Relaxed structures from a DFT study of P on Ru's site at the coherent twin boundary on (10-11) in Ru (P63/mmc)

They can include metastable forms and reference structures, such as a clean host or a free molecule. Learned potentials proposed many of the starting structures, and made any amorphous part.

A guest at one site (PRu251), relaxed in r2SCAN:
252
Lattice="0 -9.7272 0 9.465 4.8636 0 0 0 37.0777" pbc="T T T"
Ru 2.704 -4.637 0.814
Ru 5.415 -4.642 0.803
Ru 8.112 -4.647 0.803
Ru 1.364 0.225 0.802
Ru 4.044 0.225 0.802
Ru 6.762 0.216 0.803
Ru 9.459 0.222 0.803
P 2.704 -7.254 1.134
Ru 1.351 -2.4 1.145
Ru 4.058 -2.4 1.145
Ru 6.78 -2.402 1.145
Ru 9.455 -2.396 1.132
Ru 5.418 2.468 1.132
Ru 8.093 2.462 1.145
Ru 1.365 -5.773 2.844
Ru 4.043 -5.773 2.844
Ru 5.41 -0.919 2.846
Ru 9.463 3.945 2.846
Ru 6.762 -5.77 2.853
Ru 2.704 -0.913 2.856
Ru 8.112 -0.907 2.853
Ru 1.357 -8.401 3.216
Ru 0.001 -3.529 3.199
Ru 2.704 -3.545 3.19
Ru 5.407 -3.529 3.199
Ru 8.115 -3.529 3.198
Ru 4.051 1.326 3.216
Ru 6.759 1.335 3.198
Ru 2.704 -6.905 4.924
Ru 5.411 -6.906 4.92
Ru 1.353 -2.046 4.919
Ru 4.055 -2.046 4.919
Ru 6.76 -2.039 4.919
Ru 9.463 -2.042 4.92
Ru 8.114 2.825 4.919
Ru 0.011 -9.514 5.222
Ru 1.35 -4.657 5.237
Ru 4.059 -4.657 5.237
Ru 6.76 -4.66 5.238
Ru 2.704 0.193 5.237
Ru 5.398 0.213 5.222
Ru 8.113 0.204 5.238
Ru 1.352 -8.031 6.942
Ru 0 -3.172 6.939
Ru 2.704 -3.18 6.932
Ru 5.409 -3.172 6.939
Ru 8.114 -3.17 6.935
Ru 4.057 1.696 6.942
Ru 6.76 1.693 6.935
Ru 2.704 -5.757 7.326
Ru 5.41 -5.748 7.329
Ru 1.35 -0.881 7.331
Ru 4.059 -0.881 7.331
Ru 6.76 -0.883 7.328
Ru 9.464 -0.884 7.329
Ru 8.113 3.98 7.328
Ru 0.001 -9.183 9.216
Ru 1.352 -6.942 9.218
Ru 4.056 -6.942 9.218
Ru 1.352 -4.319 9.216
Ru 4.057 -4.319 9.216
Ru 6.761 -4.319 9.214
Ru -0.001 -2.079 9.214
Ru 2.704 -2.079 9.211
Ru 5.409 -2.079 9.214
Ru 8.113 -2.081 9.214
Ru 2.704 0.544 9.212
Ru 5.407 0.544 9.216
Ru 8.113 0.545 9.214
Ru 6.761 2.783 9.214
Ru -0.001 -5.749 11.102
Ru 2.704 -5.748 11.102
Ru 5.409 -5.749 11.102
Ru 1.353 -0.886 11.102
Ru 4.056 -0.886 11.102
Ru 6.761 -0.886 11.102
Ru 8.112 3.978 11.102
Ru 1.352 -8.035 11.494
Ru 0.001 -3.171 11.492
Ru 2.704 -3.169 11.492
Ru 5.408 -3.171 11.492
Ru 8.113 -3.171 11.492
Ru 4.057 1.693 11.494
Ru 6.761 1.693 11.492
Ru 0 -9.524 13.192
Ru 1.352 -4.661 13.193
Ru 4.056 -4.661 13.193
Ru 6.761 -4.661 13.192
Ru 2.704 0.203 13.191
Ru 5.409 0.203 13.192
Ru 8.113 0.202 13.192
Ru 0 -6.908 13.513
Ru 2.704 -6.907 13.513
Ru 5.408 -6.908 13.513
Ru 1.352 -2.044 13.512
Ru 4.057 -2.044 13.512
Ru 6.761 -2.044 13.513
Ru 8.113 2.82 13.513
Ru 1.352 -8.393 15.234
Ru 0 -3.53 15.234
Ru 2.704 -3.53 15.234
Ru 5.408 -3.53 15.234
Ru 8.113 -3.529 15.234
Ru 4.057 1.334 15.234
Ru 6.761 1.334 15.234
Ru 1.352 -5.772 15.581
Ru 4.057 -5.772 15.581
Ru 6.761 -5.771 15.581
Ru 0 -0.908 15.58
Ru 2.704 -0.908 15.58
Ru 5.408 -0.908 15.58
Ru 8.113 -0.908 15.581
Ru 0 -7.266 17.288
Ru 2.704 -7.266 17.288
Ru 1.352 -2.403 17.288
Ru 4.057 -2.403 17.288
Ru 6.761 -2.403 17.288
Ru 5.408 2.461 17.288
Ru 8.113 2.461 17.288
Ru 0 -4.648 17.629
Ru 2.704 -4.647 17.629
Ru 5.408 -4.648 17.629
Ru 8.113 -4.648 17.629
Ru 1.352 0.216 17.629
Ru 4.056 0.216 17.629
Ru 6.761 0.216 17.629
Ru 1.352 -6.138 19.343
Ru 4.057 -6.138 19.343
Ru 6.761 -6.138 19.343
Ru 0 -1.274 19.343
Ru 2.704 -1.274 19.343
Ru 5.408 -1.274 19.343
Ru 8.113 -1.274 19.343
Ru 0 -8.383 19.684
Ru 1.352 -3.519 19.684
Ru 4.056 -3.519 19.684
Ru 6.761 -3.519 19.684
Ru 2.704 1.345 19.684
Ru 5.408 1.344 19.684
Ru 8.113 1.345 19.684
Ru 0 -5.014 21.392
Ru 2.704 -5.014 21.392
Ru 5.409 -5.014 21.392
Ru 8.113 -5.014 21.391
Ru 1.352 -0.15 21.392
Ru 4.056 -0.15 21.392
Ru 6.761 -0.15 21.391
Ru 1.352 -7.256 21.738
Ru 4.056 -7.256 21.738
Ru 0 -2.393 21.738
Ru 2.704 -2.393 21.738
Ru 5.409 -2.393 21.738
Ru 8.113 -2.392 21.738
Ru 6.761 2.471 21.738
Ru 0 -8.742 23.459
Ru 1.352 -3.878 23.459
Ru 4.056 -3.878 23.459
Ru 6.761 -3.878 23.46
Ru 2.704 0.986 23.46
Ru 5.408 0.985 23.459
Ru 8.113 0.986 23.46
Ru 0 -6.125 23.78
Ru 2.704 -6.125 23.779
Ru 5.409 -6.125 23.78
Ru 1.352 -1.261 23.78
Ru 4.056 -1.261 23.78
Ru 6.761 -1.261 23.78
Ru 8.113 3.603 23.78
Ru 1.353 -7.615 25.479
Ru 4.056 -7.615 25.479
Ru -0.001 -2.752 25.479
Ru 2.704 -2.751 25.48
Ru 5.409 -2.752 25.479
Ru 8.113 -2.752 25.479
Ru 6.76 2.112 25.479
Ru 1.352 -5.036 25.87
Ru 4.056 -5.036 25.87
Ru 6.761 -5.037 25.87
Ru 0 -0.174 25.871
Ru 2.704 -0.173 25.87
Ru 5.408 -0.174 25.871
Ru 8.112 -0.173 25.87
Ru 1.352 -8.706 27.756
Ru -0.001 -6.467 27.76
Ru 2.704 -6.466 27.757
Ru 5.409 -6.467 27.76
Ru 0 -3.843 27.757
Ru 2.704 -3.843 27.757
Ru 5.408 -3.843 27.757
Ru 8.112 -3.842 27.757
Ru 1.352 -1.603 27.757
Ru 4.056 -1.603 27.757
Ru 6.76 -1.602 27.756
Ru 4.056 1.021 27.756
Ru 6.761 1.021 27.757
Ru 8.113 3.261 27.756
Ru 1.352 -5.037 29.644
Ru 4.057 -5.037 29.644
Ru 6.76 -5.037 29.644
Ru 0 -0.172 29.645
Ru 2.704 -0.174 29.644
Ru 5.408 -0.172 29.645
Ru 8.113 -0.173 29.644
Ru 1.351 -7.615 30.034
Ru 4.057 -7.615 30.034
Ru 0.001 -2.752 30.036
Ru 2.704 -2.752 30.036
Ru 5.407 -2.752 30.036
Ru 8.113 -2.749 30.034
Ru 6.761 2.114 30.034
Ru 0 -6.125 31.736
Ru 2.704 -6.127 31.733
Ru 5.408 -6.125 31.736
Ru 1.351 -1.261 31.733
Ru 4.057 -1.261 31.733
Ru 6.761 -1.262 31.734
Ru 8.113 3.602 31.734
Ru 1.352 -3.88 32.053
Ru 4.056 -3.88 32.053
Ru 6.758 -3.878 32.056
Ru 9.464 -3.88 32.054
Ru 2.704 0.989 32.056
Ru 5.41 0.984 32.054
Ru 8.115 0.986 32.056
Ru 1.352 -7.26 33.771
Ru 4.056 -7.26 33.771
Ru 0.001 -2.388 33.781
Ru 2.704 -2.391 33.777
Ru 5.407 -2.388 33.781
Ru 8.112 -2.392 33.772
Ru 6.761 2.472 33.772
Ru 0.012 -5.023 34.136
Ru 2.704 -5.005 34.128
Ru 5.396 -5.023 34.136
Ru 8.114 -5.012 34.12
Ru 1.351 -0.152 34.121
Ru 4.058 -0.152 34.121
Ru 6.76 -0.148 34.12
Ru 1.354 -3.515 35.828
Ru 4.055 -3.515 35.828
Ru 6.761 -3.518 35.826
Ru 9.461 -3.52 35.824
Ru 2.704 1.341 35.839
Ru 5.413 1.343 35.824
Ru 8.113 1.346 35.826
Ru 1.336 -6.137 36.166
Ru 4.073 -6.137 36.166
Ru 6.762 -6.138 36.166
Ru 0.003 -1.273 36.17
Ru 2.704 -1.258 36.178
Ru 5.405 -1.273 36.17
Ru 8.112 -1.274 36.166

A guest at one site (PRu251), relaxed in r2SCAN:
252
Lattice="0 -9.7272 0 9.465 4.8636 0 0 0 37.0777" pbc="T T T"
Ru 2.706 -4.652 0.804
Ru 8.105 -4.655 0.816
Ru 5.428 -4.649 0.804
P 1.352 0.191 0.843
Ru 4.064 0.209 0.816
Ru 6.741 0.215 0.804
Ru 9.463 0.212 0.804
Ru 0.013 -7.276 1.148
Ru 2.691 -7.276 1.148
Ru 1.352 -2.413 1.133
Ru 4.063 -2.409 1.146
Ru 6.761 -2.403 1.145
Ru 5.409 2.46 1.145
Ru 8.107 2.454 1.146
Ru 1.352 -5.787 2.842
Ru 4.053 -5.774 2.849
Ru 8.116 -0.91 2.849
Ru 6.759 -5.773 2.853
Ru 2.721 -0.909 2.854
Ru 5.41 -0.909 2.853
Ru 9.448 3.954 2.854
Ru 1.352 -8.388 3.19
Ru 0.002 -3.533 3.197
Ru 2.703 -3.533 3.197
Ru 5.409 -3.531 3.2
Ru 8.109 -3.529 3.202
Ru 4.06 1.335 3.202
Ru 6.761 1.333 3.2
Ru 2.706 -6.905 4.919
Ru 5.406 -6.909 4.919
Ru 1.352 -2.054 4.912
Ru 4.045 -2.036 4.905
Ru 6.763 -2.045 4.919
Ru 9.463 -2.041 4.919
Ru 8.125 2.828 4.905
Ru 0 -9.522 5.242
Ru 1.352 -4.663 5.237
Ru 4.056 -4.666 5.232
Ru 6.76 -4.663 5.241
Ru 2.704 0.205 5.242
Ru 5.409 0.201 5.241
Ru 8.114 0.198 5.232
Ru 1.352 -8.037 6.934
Ru 0 -3.169 6.939
Ru 2.705 -3.169 6.939
Ru 5.405 -3.172 6.934
Ru 8.113 -3.171 6.938
Ru 4.057 1.693 6.938
Ru 6.764 1.692 6.934
Ru 0 -5.747 7.329
Ru 2.705 -5.747 7.329
Ru 5.409 -5.749 7.327
Ru 1.352 -0.883 7.331
Ru 4.056 -0.887 7.325
Ru 6.761 -0.886 7.327
Ru 8.113 3.977 7.325
Ru 0 -9.183 9.214
Ru 1.352 -6.943 9.213
Ru 4.056 -6.943 9.214
Ru 1.352 -4.319 9.214
Ru 4.056 -4.319 9.212
Ru 6.762 -4.321 9.216
Ru -0.001 -2.079 9.215
Ru 2.705 -2.079 9.215
Ru 5.41 -2.08 9.213
Ru 8.113 -2.08 9.214
Ru 2.704 0.544 9.214
Ru 5.408 0.542 9.216
Ru 8.113 0.544 9.212
Ru 6.759 2.783 9.213
Ru 0 -5.75 11.102
Ru 2.704 -5.75 11.102
Ru 5.409 -5.75 11.102
Ru 1.352 -0.886 11.101
Ru 4.057 -0.884 11.1
Ru 6.76 -0.886 11.102
Ru 8.113 3.98 11.1
Ru 1.352 -8.034 11.492
Ru 0 -3.171 11.492
Ru 2.704 -3.171 11.492
Ru 5.408 -3.172 11.492
Ru 8.113 -3.17 11.493
Ru 4.057 1.694 11.493
Ru 6.761 1.692 11.492
Ru 0 -9.525 13.192
Ru 1.352 -4.661 13.192
Ru 4.056 -4.66 13.191
Ru 6.76 -4.661 13.192
Ru 2.704 0.203 13.192
Ru 5.409 0.202 13.192
Ru 8.113 0.203 13.191
Ru 0 -6.907 13.512
Ru 2.704 -6.907 13.512
Ru 5.409 -6.907 13.512
Ru 1.352 -2.044 13.512
Ru 4.057 -2.044 13.512
Ru 6.761 -2.044 13.512
Ru 8.113 2.82 13.512
Ru 1.352 -8.393 15.234
Ru 0 -3.529 15.233
Ru 2.704 -3.529 15.233
Ru 5.409 -3.529 15.234
Ru 8.113 -3.529 15.233
Ru 4.056 1.335 15.233
Ru 6.761 1.334 15.234
Ru 1.352 -5.771 15.58
Ru 4.056 -5.771 15.58
Ru 6.761 -5.771 15.58
Ru 0 -0.908 15.58
Ru 2.704 -0.908 15.58
Ru 5.409 -0.908 15.58
Ru 8.113 -0.908 15.58
Ru 0 -7.266 17.288
Ru 2.704 -7.266 17.288
Ru 1.352 -2.402 17.288
Ru 4.056 -2.402 17.288
Ru 6.761 -2.403 17.288
Ru 5.409 2.461 17.288
Ru 8.113 2.462 17.288
Ru 0 -4.647 17.629
Ru 2.704 -4.647 17.629
Ru 5.408 -4.647 17.629
Ru 8.113 -4.647 17.629
Ru 1.352 0.217 17.629
Ru 4.056 0.217 17.629
Ru 6.761 0.217 17.629
Ru 1.352 -6.137 19.343
Ru 4.056 -6.137 19.343
Ru 6.761 -6.137 19.343
Ru 0 -1.273 19.343
Ru 2.704 -1.273 19.343
Ru 5.409 -1.273 19.343
Ru 8.113 -1.273 19.343
Ru 0 -8.382 19.684
Ru 1.352 -3.518 19.684
Ru 4.056 -3.518 19.684
Ru 6.761 -3.518 19.684
Ru 2.704 1.345 19.684
Ru 5.409 1.346 19.684
Ru 8.113 1.345 19.684
Ru 0 -5.013 21.391
Ru 2.704 -5.013 21.391
Ru 5.409 -5.013 21.391
Ru 8.113 -5.013 21.391
Ru 1.352 -0.149 21.392
Ru 4.056 -0.149 21.391
Ru 6.761 -0.149 21.391
Ru 1.352 -7.255 21.738
Ru 4.056 -7.255 21.738
Ru 0 -2.391 21.738
Ru 2.704 -2.391 21.738
Ru 5.409 -2.391 21.738
Ru 8.113 -2.391 21.738
Ru 6.761 2.472 21.738
Ru 0 -8.74 23.46
Ru 1.352 -3.877 23.459
Ru 4.056 -3.877 23.459
Ru 6.761 -3.877 23.459
Ru 2.704 0.987 23.46
Ru 5.409 0.987 23.459
Ru 8.113 0.987 23.459
Ru 0 -6.123 23.78
Ru 2.704 -6.123 23.78
Ru 5.408 -6.123 23.78
Ru 1.352 -1.26 23.78
Ru 4.057 -1.26 23.78
Ru 6.761 -1.259 23.78
Ru 8.113 3.604 23.78
Ru 1.352 -7.613 25.479
Ru 4.056 -7.614 25.479
Ru 0 -2.75 25.48
Ru 2.705 -2.75 25.48
Ru 8.113 -2.75 25.479
Ru 5.409 -2.75 25.479
Ru 6.761 2.114 25.479
Ru 1.352 -5.034 25.87
Ru 4.057 -5.035 25.871
Ru 6.76 -5.035 25.87
Ru 0 -0.172 25.87
Ru 2.704 -0.172 25.87
Ru 5.409 -0.172 25.87
Ru 8.113 -0.172 25.871
Ru 1.352 -8.704 27.757
Ru 2.706 -6.464 27.76
Ru 5.408 -6.464 27.758
Ru 0.001 -3.841 27.757
Ru 2.704 -3.841 27.757
Ru 5.408 -3.84 27.757
Ru 8.112 -3.842 27.757
Ru 1.352 -1.6 27.757
Ru 4.056 -1.601 27.755
Ru 6.761 -1.6 27.758
Ru 9.464 -1.601 27.76
Ru 4.057 1.022 27.757
Ru 6.761 1.023 27.757
Ru 8.114 3.262 27.755
Ru 1.352 -5.035 29.646
Ru 4.056 -5.035 29.646
Ru 6.761 -5.034 29.644
Ru 0 -0.171 29.642
Ru 2.704 -0.171 29.642
Ru 5.408 -0.17 29.644
Ru 8.113 -0.172 29.646
Ru 1.352 -7.612 30.035
Ru 4.056 -7.613 30.033
Ru 5.41 -2.751 30.036
Ru 0 -2.748 30.035
Ru 2.704 -2.748 30.035
Ru 8.113 -2.749 30.033
Ru 6.759 2.112 30.036
Ru 2.707 -6.125 31.732
Ru 5.407 -6.123 31.734
Ru 1.352 -1.256 31.737
Ru 4.058 -1.262 31.735
Ru 6.762 -1.26 31.734
Ru 9.462 -1.262 31.732
Ru 8.111 3.602 31.735
Ru -0.001 -8.745 32.051
Ru 1.352 -3.87 32.059
Ru 4.056 -3.877 32.053
Ru 6.762 -3.877 32.057
Ru 2.705 0.982 32.051
Ru 5.407 0.986 32.057
Ru 8.113 0.986 32.053
Ru 4.044 -7.267 33.792
Ru 1.352 -7.244 33.776
Ru 2.706 -2.393 33.776
Ru 5.407 -2.392 33.776
Ru 8.125 -2.404 33.792
Ru 6.762 2.471 33.776
Ru 9.463 2.47 33.776
Ru 0.001 -5.01 34.122
Ru 2.704 -5.01 34.122
Ru 5.407 -5.018 34.121
Ru 8.111 -5.015 34.12
Ru 1.352 -0.152 34.115
Ru 4.058 -0.152 34.12
Ru 6.762 -0.154 34.121
Ru 0.004 -8.374 35.809
Ru 1.352 -3.506 35.837
Ru 4.055 -3.517 35.828
Ru 6.764 -3.519 35.828
Ru 5.405 1.344 35.828
Ru 8.114 1.346 35.828
Ru 2.701 1.353 35.809
Ru 1.352 -6.133 36.165
Ru 4.059 -6.127 36.175
Ru 6.759 -6.14 36.168
Ru 0.014 -1.274 36.177
Ru 2.69 -1.274 36.177
Ru 5.41 -1.276 36.168
Ru 8.11 -1.263 36.175
